Relaxed surfaces of Nb3Mo2Ta2 (I4/mmm)

Miller indices refer to the conventional cell with roughly a = 3.2 Å, c = 22.7 Å. A slab's termination, or an adsorbate's site, needn't be the most stable one. Unless it was free, the lattice is the bulk crystal's, which may come from another functional.

A (107) slab (10 Mo, 15 Nb and 10 Ta atoms), relaxed in r2SCAN:
35
Lattice="3.2391 0 0 -1.6195 16.1384 0 0 0 24.2183" pbc="T T F"
Nb 0 6.953 7.533
Nb 1.618 9.344 7.489
Ta -0.001 16.135 7.547
Ta -0.001 2.445 7.64
Mo 1.619 4.724 7.611
Nb -0.002 11.73 7.584
Mo 1.619 14.008 7.589
Mo 1.619 2.416 9.799
Nb 0 4.698 9.781
Nb 1.619 7.056 9.784
Nb 0 9.413 9.793
Mo 1.619 11.674 9.772
Ta 0 13.923 9.793
Ta 0 0.143 9.859
Ta 0 11.634 12.049
Mo 1.619 0.134 12.133
Nb 0 2.381 12.088
Nb 1.62 4.762 12.109
Nb 0 7.143 12.131
Mo 1.62 9.389 12.086
Ta 1.619 14.028 12.169
Nb 0 0.11 14.425
Nb 1.62 2.467 14.434
Nb 0 4.825 14.437
Mo 1.62 7.108 14.419
Ta 0 9.38 14.359
Ta 1.62 11.738 14.425
Mo 0 13.988 14.447
Mo 1.62 4.799 16.607
Ta 0.001 7.078 16.578
Mo 0.001 11.654 16.63
Nb 1.622 13.931 16.634
Nb 1.621 0.179 16.729
Nb 0 2.57 16.686
Ta 1.62 9.526 16.671

A (110) slab (10 Mo, 15 Nb and 10 Ta atoms), relaxed in r2SCAN:
35
Lattice="4.5807 0 0 -2.2904 11.4859 0 0 0 24.0615" pbc="T T F"
Nb 0 0 7.488
Nb 2.29 1.739 7.507
Mo 0.001 3.318 7.525
Mo 2.289 8.168 7.525
Nb 0 9.747 7.507
Ta 2.292 4.849 7.555
Ta -0.001 6.637 7.555
Nb 2.29 0 9.7
Nb 0.001 1.695 9.729
Mo 2.291 3.289 9.726
Mo -0.001 8.197 9.726
Nb 2.29 9.79 9.729
Ta 0 4.872 9.76
Ta 2.29 6.614 9.76
Nb 0 0 12.031
Nb 2.291 1.695 12.031
Mo 0.001 3.284 12.031
Ta 2.291 4.859 12.031
Ta -0.001 6.627 12.031
Mo 2.289 8.202 12.031
Nb 0 9.791 12.031
Nb 0.001 1.695 14.332
Mo 2.291 3.289 14.335
Ta 0 4.872 14.302
Ta 2.29 6.614 14.302
Mo -0.001 8.197 14.335
Nb 2.29 9.79 14.332
Nb 2.29 0 14.361
Mo 0.001 3.318 16.537
Ta 2.292 4.849 16.507
Ta -0.001 6.637 16.507
Mo 2.289 8.168 16.537
Nb 0 0 16.574
Nb 2.29 1.739 16.555
Nb 0 9.747 16.555

A (217) slab (16 Mo, 24 Nb and 16 Ta atoms), relaxed in r2SCAN:
56
Lattice="7.2428 0 0 0.7243 12.5551 0 0 0 24.2322" pbc="T T F"
Nb 5.618 1.735 7.609
Nb 0.709 3.689 7.57
Ta 7.134 8.984 7.645
Nb 4.225 12.27 7.631
Mo 2.826 5.231 7.69
Ta 4.978 7.022 7.712
Mo 2.12 10.596 7.66
Nb 2.927 2.303 8.688
Nb 0.682 0.452 8.758
Nb 5.087 4.182 8.803
Mo 7.23 5.948 8.798
Ta 2.167 7.659 8.812
Ta 4.371 9.534 8.82
Mo 6.485 11.27 8.803
Nb 7.248 2.912 10.038
Nb 5.041 1.06 10.113
Nb 2.172 4.754 10.101
Mo 4.344 6.508 10.137
Ta 1.441 10.129 10.101
Mo 3.594 11.866 10.093
Ta 6.515 8.246 10.188
Nb 2.153 1.644 11.439
Mo 7.957 12.459 11.423
Nb 4.322 3.501 11.5
Nb 6.511 5.344 11.487
Mo 1.449 7.092 11.473
Ta 3.608 8.823 11.52
Ta 5.78 10.736 11.455
Nb 6.526 2.261 12.746
Nb 1.472 4.103 12.732
Ta 2.91 11.336 12.712
Mo 4.346 0.512 12.759
Nb 3.641 5.961 12.793
Mo 5.805 7.7 12.809
Ta 0.738 9.423 12.777
Ta 7.246 11.913 14.044
Mo 1.451 1.097 14.095
Nb 3.623 2.85 14.132
Nb 0.753 6.545 14.119
Mo 2.924 8.293 14.139
Ta 5.077 10.031 14.131
Nb 5.789 4.693 14.195
Mo 5.807 1.657 15.434
Nb 0.707 3.422 15.43
Mo 7.276 8.89 15.429
Ta 2.147 10.625 15.412
Ta 4.352 12.501 15.42
Nb 2.867 5.301 15.544
Nb 5.112 7.152 15.474
Ta 0.817 0.582 16.52
Mo 2.968 2.373 16.542
Nb 7.419 5.869 16.623
Nb 2.293 7.89 16.601
Mo 4.399 9.563 16.572
Ta 6.627 11.176 16.588
Nb 5.086 3.916 16.662

A (109) slab (24 Mo, 36 Nb and 24 Ta atoms), relaxed in r2SCAN:
84
Lattice="3.2391 0 0 0 37.115 0 0 0 26.9287" pbc="T T F"
Nb 0 0.189 7.659
Nb 1.62 2.489 7.906
Nb 0 21.078 8.017
Mo 0 4.702 8.2
Mo 1.62 23.22 8.193
Ta 1.62 6.807 8.405
Ta 0 25.344 8.389
Ta 1.62 27.706 8.719
Ta 0 9.18 8.753
Mo 0 29.937 8.928
Mo 1.62 11.392 8.979
Nb 1.62 32.134 9.049
Nb 0 13.586 9.168
Nb 0 34.485 9.266
Nb 1.62 15.956 9.377
Nb 0 18.284 9.74
Nb 1.62 36.95 9.768
Mo 1.62 20.625 10.026
Mo 0 2.119 10.069
Ta 1.62 4.343 10.398
Ta 0 22.876 10.384
Ta 0 6.656 10.731
Ta 1.62 25.197 10.719
Mo 1.62 8.884 10.937
Mo 0 27.436 10.891
Nb 1.62 29.699 11.107
Nb 0 11.118 11.177
Nb 0 32.037 11.335
Nb 1.62 13.446 11.423
Nb 1.62 34.342 11.625
Nb 0 15.79 11.694
Mo 1.62 18.032 11.942
Mo 0 36.601 11.965
Ta 1.62 1.764 12.295
Ta 0 20.285 12.272
Ta 1.62 22.662 12.746
Ta 0 4.128 12.758
Mo 1.62 6.359 13.009
Mo 0 24.91 12.962
Nb 0 8.568 13.228
Nb 1.62 27.148 13.17
Nb 0 29.5 13.429
Nb 1.62 10.908 13.5
Nb 1.62 31.84 13.701
Nb 0 13.26 13.759
Mo 0 34.049 13.92
Mo 1.62 15.498 13.966
Ta 0 17.746 14.183
Ta 1.62 36.28 14.171
Ta 0 1.529 14.633
Ta 1.62 20.123 14.656
Mo 1.62 3.807 14.963
Mo 0 22.376 14.986
Nb 1.62 24.618 15.234
Nb 0 6.066 15.304
Nb 0 26.961 15.505
Nb 1.62 8.371 15.593
Nb 0 10.709 15.822
Nb 1.62 29.29 15.752
Mo 1.62 12.972 16.037
Mo 0 31.524 15.992
Ta 0 15.211 16.21
Ta 1.62 33.752 16.198
Ta 1.62 17.532 16.545
Ta 0 36.065 16.531
Mo 1.62 1.174 16.86
Mo 0 19.783 16.903
Nb 0 3.458 17.16
Nb 1.62 22.124 17.189
Nb 0 24.452 17.552
Nb 1.62 5.923 17.662
Nb 1.62 26.822 17.76
Nb 0 8.274 17.88
Mo 0 29.016 17.95
Mo 1.62 10.471 18.001
Ta 0 12.702 18.21
Ta 1.62 31.228 18.176
Ta 1.62 15.064 18.54
Ta 0 33.6 18.523
Mo 0 17.188 18.735
Mo 1.62 35.705 18.729
Nb 1.62 19.33 18.912
Nb 0 0.804 19.022
Nb 1.62 3.104 19.27

A (219) slab (18 Mo, 27 Nb and 18 Ta atoms), relaxed in r2SCAN:
63
Lattice="7.2428 0 0 -2.1728 13.2067 0 0 0 26.0008" pbc="T T F"
Mo 2.798 5.734 7.846
Ta 4.892 7.466 7.763
Nb 0.661 4.075 7.915
Nb 5.609 2.12 8.092
Nb 3.526 0.165 8.328
Mo -0.766 11.609 8.52
Ta 4.22 10.056 8.584
Ta 2.095 8.129 8.743
Mo -0.057 6.399 8.918
Nb 5.051 4.707 9.035
Nb 2.906 2.827 9.141
Nb 0.682 0.965 9.361
Mo 3.592 12.473 9.573
Ta 1.467 10.745 9.778
Ta -0.75 8.875 9.871
Mo 4.297 7.155 10.176
Nb 2.15 5.404 10.311
Nb -0.013 3.549 10.424
Nb 5.032 1.726 10.654
Mo 0.702 13.182 10.802
Ta -1.459 11.453 10.989
Ta 3.607 9.601 11.269
Mo 1.424 7.877 11.388
Nb -0.746 6.142 11.564
Nb 4.319 4.281 11.762
Nb 2.144 2.429 11.923
Mo -0.002 0.694 12.059
Ta 2.888 12.192 12.266
Ta 0.705 10.296 12.513
Mo 5.795 8.587 12.662
Nb 3.618 6.857 12.838
Nb 1.449 5.005 13
Nb 6.522 3.152 13.163
Mo 4.345 1.422 13.339
Ta 0.019 12.92 13.488
Ta 5.079 11.024 13.734
Mo 2.899 9.316 13.942
Nb 0.753 7.581 14.078
Nb 5.821 5.728 14.239
Nb 3.643 3.867 14.437
Mo 1.473 2.132 14.613
Ta 6.533 0.408 14.731
Ta 2.184 11.764 15.012
Mo 0.022 10.035 15.199
Nb 5.108 8.284 15.347
Nb 2.91 6.461 15.577
Nb 0.748 4.606 15.69
Mo 5.842 2.854 15.824
Ta 3.647 1.135 16.13
Ta -0.743 12.471 16.223
Mo 4.376 10.744 16.428
Nb 2.215 9.045 16.64
Nb -0.009 7.182 16.86
Nb 5.089 5.302 16.966
Mo 2.954 3.611 17.083
Ta 0.803 1.881 17.258
Ta 3.747 13.16 17.416
Mo 1.49 11.607 17.48
Nb -0.629 9.845 17.673
Nb 4.53 7.889 17.909
Nb 2.236 5.935 18.085
Ta 5.248 2.543 18.237
Mo 0.099 4.275 18.154

A (325) slab (24 Mo, 36 Nb and 24 Ta atoms), relaxed in r2SCAN:
84
Lattice="11.6787 0 0 -0.4492 11.7034 0 0 0 25.3764" pbc="T T F"
Ta 10.854 7.354 7.735
Mo 1.386 8.82 7.79
Nb 3.606 10.459 7.92
Nb 6.263 0.584 8.009
Nb 8.621 2.35 8.123
Mo 10.853 4.058 8.289
Ta 1.343 5.719 8.353
Ta 3.61 7.476 8.449
Mo 5.807 9.108 8.538
Nb 8.007 10.776 8.612
Nb 10.728 0.87 8.66
Nb 1.304 2.647 8.832
Mo 3.544 4.273 9.006
Ta 5.8 5.853 9.163
Ta 8.048 7.697 9.235
Mo 10.281 9.317 9.318
Nb 0.85 10.953 9.422
Nb 3.579 1.046 9.502
Nb 5.829 2.8 9.7
Mo 8.042 4.421 9.799
Ta 10.327 6.074 10.031
Ta 0.912 7.868 10.157
Mo 3.162 9.493 10.257
Nb 5.384 11.159 10.394
Nb 8.093 1.205 10.483
Nb 10.353 2.951 10.626
Mo 0.915 4.593 10.764
Ta 3.158 6.22 10.927
Ta 5.41 8.028 11.001
Mo 7.635 9.669 11.094
Nb 9.881 11.324 11.212
Nb 0.908 1.355 11.309
Nb 3.139 3.104 11.47
Mo 5.381 4.764 11.599
Ta 7.614 6.386 11.737
Ta 9.853 8.219 11.851
Mo 0.419 9.857 11.963
Nb 2.657 11.492 12.11
Nb 5.346 1.54 12.259
Nb 7.61 3.293 12.371
Mo 9.866 4.938 12.501
Ta 0.441 6.576 12.648
Ta 2.704 8.403 12.729
Mo 4.956 10.041 12.875
Nb 7.213 11.686 13.006
Nb 9.926 1.735 13.117
Nb 0.488 3.487 13.267
Mo 2.725 5.122 13.413
Ta 4.97 6.76 13.525
Ta 7.209 8.593 13.64
Mo 9.442 10.215 13.778
Nb 0.454 0.171 13.906
Nb 2.685 1.921 14.068
Nb 4.942 3.655 14.165
Mo 7.188 5.31 14.282
Ta 9.412 6.951 14.376
Ta -0.014 8.759 14.45
Mo 2.229 10.386 14.612
Nb 4.919 0.324 14.75
Nb 7.179 2.07 14.893
Nb 9.439 3.82 14.983
Mo -0.018 5.486 15.12
Ta 2.232 7.111 15.219
Ta 4.496 8.905 15.345
Mo 6.781 10.558 15.577
Nb 9.443 0.475 15.676
Nb 0.014 2.23 15.874
Nb 2.294 4.025 15.955
Mo 4.542 5.662 16.058
Ta 6.775 7.282 16.141
Ta 9.023 9.126 16.213
Mo -0.4 10.706 16.37
Nb 2.289 0.628 16.545
Nb 4.544 2.406 16.716
Nb 6.816 4.203 16.764
Mo 9.016 5.871 16.838
Ta 11.213 7.503 16.928
Ta 1.801 9.26 17.024
Mo 3.97 10.921 17.087
Nb 6.651 0.925 17.254
Nb 9.01 2.692 17.367
Nb 11.217 4.52 17.456
Mo 1.758 6.159 17.586
Ta 3.969 7.625 17.642

A (112) slab (20 Mo, 30 Nb and 20 Ta atoms), relaxed in r2SCAN:
70
Lattice="4.5807 0 0 0 23.4241 0 0 0 26.1308" pbc="T T F"
Nb 0 0.16 7.703
Nb 2.29 1.858 7.892
Nb 2.29 13.565 8.018
Mo 0 3.309 8.194
Mo 0 15.065 8.233
Ta 2.29 4.842 8.508
Ta 2.29 16.502 8.522
Ta 0 6.511 8.845
Ta 0 18.255 8.852
Mo 2.29 8.006 9.104
Mo 2.29 19.731 9.107
Nb 0 9.543 9.369
Nb 0 21.262 9.376
Nb 2.29 22.96 9.53
Nb 2.29 11.211 9.665
Nb 0 12.907 9.95
Nb 0 1.227 10.054
Mo 2.29 2.803 10.339
Mo 2.29 14.498 10.356
Ta 0 4.344 10.671
Ta 0 16.045 10.683
Ta 2.29 6.055 11.024
Ta 2.29 17.767 11.032
Mo 0 7.604 11.293
Mo 0 19.32 11.299
Nb 2.29 9.178 11.593
Nb 2.29 20.887 11.614
Nb 0 10.834 11.898
Nb 0 22.53 11.949
Nb 2.29 0.762 12.28
Nb 2.29 12.478 12.259
Mo 0 2.321 12.583
Mo 0 14.028 12.584
Ta 2.29 3.874 12.89
Ta 2.29 15.583 12.891
Ta 0 5.598 13.241
Ta 0 17.313 13.24
Mo 2.29 7.151 13.548
Mo 2.29 18.869 13.547
Nb 0 8.711 13.85
Nb 0 20.419 13.871
Nb 2.29 10.366 14.182
Nb 2.29 22.063 14.232
Nb 0 0.295 14.538
Nb 0 12.01 14.517
Mo 2.29 1.868 14.838
Mo 2.29 13.577 14.832
Ta 0 3.418 15.107
Ta 0 15.129 15.099
Ta 2.29 16.851 15.447
Ta 2.29 5.129 15.46
Mo 0 6.67 15.791
Mo 0 18.399 15.774
Nb 2.29 8.246 16.077
Nb 2.29 19.989 16.181
Nb 0 21.685 16.466
Nb 0 9.936 16.601
Nb 2.29 11.635 16.755
Nb 2.29 23.353 16.761
Mo 0 1.466 17.027
Mo 0 13.166 17.023
Ta 2.29 2.962 17.286
Ta 2.29 14.642 17.279
Ta 0 4.631 17.623
Ta 0 16.395 17.609
Mo 2.29 6.164 17.936
Mo 2.29 17.831 17.898
Nb 0 19.332 18.113
Nb 0 7.615 18.239
Nb 2.29 9.313 18.428

A (310) slab (22 Mo, 33 Nb and 22 Ta atoms), relaxed in r2SCAN:
77
Lattice="10.2429 0 0 5.1214 11.4859 0 0 0 25.1429" pbc="T T F"
Nb 5.165 1.764 7.604
Mo 10.31 3.313 7.644
Mo 5.188 8.173 7.644
Nb 10.286 9.722 7.604
Nb 10.149 0 7.662
Ta 5.091 4.851 7.686
Ta 10.212 6.635 7.686
Nb 7.134 0 8.379
Nb 1.931 1.747 8.428
Nb 7.052 9.739 8.428
Mo 7.031 3.292 8.457
Ta 12.218 4.863 8.494
Ta 7.097 6.623 8.494
Mo 12.152 8.194 8.457
Nb 4.106 0 9.397
Nb 9.189 1.718 9.472
Mo 4.074 3.285 9.475
Ta 9.212 4.854 9.508
Ta 4.091 6.632 9.508
Mo 9.195 8.201 9.475
Nb 14.311 9.768 9.472
Nb 1.002 0 10.482
Nb 6.127 1.686 10.516
Mo 11.261 3.292 10.525
Ta 6.126 4.86 10.536
Ta 11.248 6.626 10.536
Mo 6.14 8.194 10.525
Nb 11.249 9.8 10.516
Nb 3.056 1.692 11.542
Nb 8.177 9.794 11.542
Nb 8.168 0 11.56
Mo 8.176 3.291 11.55
Ta 3.055 4.858 11.567
Ta 8.176 6.628 11.567
Mo 13.297 8.195 11.55
Nb 5.121 0 12.571
Nb 10.243 1.704 12.571
Mo 5.121 3.279 12.571
Ta 10.243 4.867 12.571
Ta 5.121 6.619 12.571
Mo 10.243 8.207 12.571
Nb 5.121 9.782 12.571
Nb 2.075 0 13.583
Nb 7.187 1.692 13.601
Mo 2.067 3.291 13.593
Ta 7.188 4.858 13.576
Ta 12.309 6.628 13.576
Mo 7.188 8.195 13.593
Nb 12.308 9.794 13.601
Nb 4.115 1.686 14.627
Mo 9.225 3.292 14.618
Ta 4.117 4.86 14.606
Ta 9.238 6.626 14.606
Mo 4.103 8.194 14.618
Nb 9.237 9.8 14.627
Nb 9.241 0 14.661
Ta 11.273 4.854 15.635
Ta 6.152 6.632 15.635
Nb 6.137 0 15.746
Nb 1.053 1.718 15.671
Mo 6.169 3.285 15.668
Mo 11.291 8.201 15.668
Nb 6.175 9.768 15.671
Ta 8.268 4.863 16.648
Ta 3.146 6.623 16.648
Nb 8.312 1.747 16.715
Mo 3.212 3.292 16.686
Mo 8.333 8.194 16.686
Nb 13.434 9.739 16.715
Nb 3.109 0 16.764
Nb 0.094 0 17.481
Nb 5.078 1.764 17.539
Mo 10.176 3.313 17.498
Ta 5.152 4.851 17.457
Ta 10.273 6.635 17.457
Mo 5.055 8.173 17.498
Nb 10.199 9.722 17.539

A (001) slab (2 Mo, 3 Nb and 2 Ta atoms), relaxed in r2SCAN with the first 3 atoms held:
7
Lattice="3.2391 0 0 0 3.2391 0 0 0 24.6759" pbc="T T F"
Mo 0 0 10.742
Ta 1.62 1.62 12.314
Ta 0 0 14.072
Nb 0 0 7.53
Nb 1.62 1.62 9.143
Mo 1.62 1.62 15.687
Nb 0 0 17.114

A (2 1 11) slab (18 Mo, 27 Nb and 18 Ta atoms), relaxed in r2SCAN:
63
Lattice="7.2428 0 0 2.1728 13.9786 0 0 0 26.0436" pbc="T T F"
Nb 1.943 3.053 7.718
Mo 7.161 1.426 7.993
Ta 7.125 13.783 8.264
Nb 1.362 5.743 8.387
Nb 6.439 3.93 8.646
Ta 4.987 11.827 8.693
Mo 4.291 2.223 9.001
Mo 2.884 10.061 9.015
Nb 7.889 8.33 9.145
Ta 2.19 0.545 9.302
Nb 5.763 6.582 9.335
Ta 2.164 12.662 9.663
Nb 3.599 4.727 9.774
Mo 7.237 10.965 9.948
Mo 1.4 3.062 10.174
Nb 5.101 9.247 10.281
Ta 6.504 1.354 10.488
Nb 2.905 7.405 10.501
Ta 6.515 13.497 10.89
Nb 7.946 5.619 11.004
Mo 4.347 11.78 11.158
Mo 5.77 3.919 11.299
Nb 2.178 10.043 11.454
Ta 3.601 2.202 11.659
Nb 7.23 8.23 11.805
Ta 1.438 0.329 12.089
Nb 5.041 6.45 12.136
Mo 8.706 12.592 12.353
Mo 2.889 4.741 12.497
Nb 6.524 10.886 12.679
Ta 0.72 3.025 12.817
Nb 4.346 9.082 13.022
Ta 5.798 1.16 13.227
Nb 2.167 7.277 13.364
Mo 5.802 13.422 13.546
Mo 7.228 5.571 13.691
Nb 3.651 11.713 13.908
Ta 5.08 3.855 13.954
Nb 8.704 9.933 14.238
Ta 2.917 1.982 14.384
Nb 6.513 8.12 14.589
Mo 0.749 0.266 14.745
Mo 4.344 6.383 14.885
Nb 7.988 12.545 15.04
Ta 2.176 4.666 15.153
Nb 5.786 10.758 15.543
Ta 7.258 2.83 15.556
Nb 3.59 8.916 15.763
Mo 5.118 1.123 15.869
Mo 1.454 7.198 16.096
Nb 5.092 13.436 16.269
Ta 6.527 5.501 16.381
Ta 4.328 3.64 16.741
Nb 2.928 11.582 16.708
Nb 8.045 9.834 16.898
Mo 2.227 1.962 17.043
Mo 5.808 8.103 17.029
Nb 0.079 0.254 17.398
Ta 3.705 6.336 17.351
Nb 7.329 12.42 17.656
Ta 1.567 4.381 17.779
Mo 6.601 2.759 18.05
Nb 4.576 1.131 18.325

A (215) slab (16 Mo, 24 Nb and 16 Ta atoms), relaxed in r2SCAN:
56
Lattice="7.2428 0 0 -3.6214 12.0433 0 0 0 25.7899" pbc="T T F"
Ta 0.023 8.446 7.744
Mo 2.168 10.038 7.856
Nb -3.016 11.711 8.019
Nb 2.773 1.691 8.195
Nb 5.034 3.66 8.343
Mo -0.111 5.268 8.622
Ta 2.109 6.986 8.734
Ta 4.351 8.832 8.893
Mo -0.747 10.575 9.048
Nb 5.059 0.304 9.205
Nb 0.04 2.167 9.329
Nb 2.164 4 9.625
Mo 4.283 5.733 9.798
Ta -0.724 7.454 10.114
Ta 1.456 9.335 10.255
Mo 3.612 11.051 10.413
Nb 2.174 0.758 10.595
Nb 4.356 2.617 10.734
Nb -0.732 4.42 10.997
Mo 1.436 6.155 11.221
Ta 3.599 7.872 11.469
Ta -1.453 9.786 11.615
Mo 0.729 11.518 11.782
Nb 6.521 1.197 11.988
Nb 1.434 3.03 12.234
Nb 3.593 4.865 12.429
Mo -1.467 6.606 12.627
Ta 0.721 8.329 12.836
Ta 2.901 10.248 12.953
Mo -2.155 11.971 13.163
Nb 3.65 1.669 13.361
Nb 5.809 3.503 13.556
Nb 0.722 5.336 13.802
Mo 2.893 7.059 14.007
Ta -2.168 8.791 14.175
Ta 0.023 10.705 14.321
Mo 5.807 0.379 14.569
Nb 0.732 2.114 14.793
Nb 2.886 3.917 15.056
Nb 5.069 5.776 15.195
Mo 0.009 7.526 15.377
Ta 2.165 9.242 15.535
Ta -2.897 11.123 15.676
Mo 2.959 0.801 15.992
Nb 5.079 2.534 16.165
Nb -0.04 4.366 16.461
Nb 2.184 6.23 16.584
Mo 4.368 8.002 16.742
Ta -0.73 9.745 16.897
Ta 1.512 11.591 17.056
Mo 0.111 1.266 17.167
Nb 2.208 2.874 17.447
Nb 4.47 4.843 17.595
Nb -0.606 6.866 17.771
Mo 1.454 8.539 17.933
Ta 3.599 10.131 18.046

A (111) slab (20 Mo, 30 Nb and 20 Ta atoms), relaxed in r2SCAN with the first 26 atoms held:
70
Lattice="4.5807 0 0 -2.2904 23.0857 0 0 0 26.1257" pbc="T T F"
Nb 2.29 12.904 11.038
Mo 0 14.477 11.195
Ta 2.29 16.042 11.351
Ta 0 17.791 11.526
Mo 2.29 19.356 11.682
Nb 0 20.93 11.838
Nb 2.29 22.631 12.008
Nb 2.29 1.247 12.178
Mo 0 2.821 12.335
Ta 2.29 4.386 12.491
Ta 0 6.135 12.665
Mo 2.29 7.699 12.821
Nb 0 9.273 12.978
Nb 2.29 10.975 13.148
Nb 0 12.676 13.317
Mo 2.29 14.25 13.474
Ta 0 15.815 13.63
Ta 2.29 17.564 13.805
Mo 0 19.129 13.961
Nb 2.29 20.702 14.118
Nb 0 22.404 14.287
Nb 0 1.02 14.457
Mo 2.29 2.594 14.614
Ta 0 4.159 14.77
Ta 2.29 5.907 14.944
Mo 0 7.472 15.1
Nb 0.002 0.167 7.7
Nb 2.292 1.895 7.717
Mo 0.001 3.365 7.871
Ta 2.292 4.921 8.033
Ta 0.002 6.641 8.212
Mo 2.292 8.16 8.338
Nb 0.001 9.742 8.473
Nb 2.292 11.445 8.625
Nb 0.001 13.163 8.826
Mo 2.291 14.734 8.988
Ta 0 16.249 9.165
Ta 2.291 18.015 9.328
Mo 0 19.539 9.449
Nb 2.291 21.094 9.586
Nb 0.001 22.809 9.569
Nb 0.001 1.474 9.923
Mo 2.291 3.077 10.052
Ta 0.001 4.646 10.233
Ta 2.292 6.378 10.415
Mo 0.001 7.952 10.534
Nb 2.291 9.535 10.695
Nb 0.001 11.217 10.841
Nb 2.29 9.053 15.265
Nb -0.001 10.737 15.454
Nb 2.29 12.42 15.603
Mo -0.001 14.003 15.762
Ta 2.29 15.582 15.884
Ta -0.001 17.323 16.053
Mo 2.29 18.895 16.224
Nb 0 20.526 16.452
Nb 2.29 22.237 16.558
Nb 2.29 0.857 16.691
Mo 0 2.416 16.837
Ta 2.289 3.936 16.957
Ta 0 5.705 17.127
Mo 2.29 7.225 17.306
Nb -0.001 8.802 17.473
Nb 2.289 10.502 17.678
Nb -0.001 12.218 17.823
Mo 2.289 13.795 17.958
Ta -0.001 15.296 18.077
Ta 2.29 17.09 18.249
Mo 0 18.558 18.389
Nb 2.291 20.071 18.45
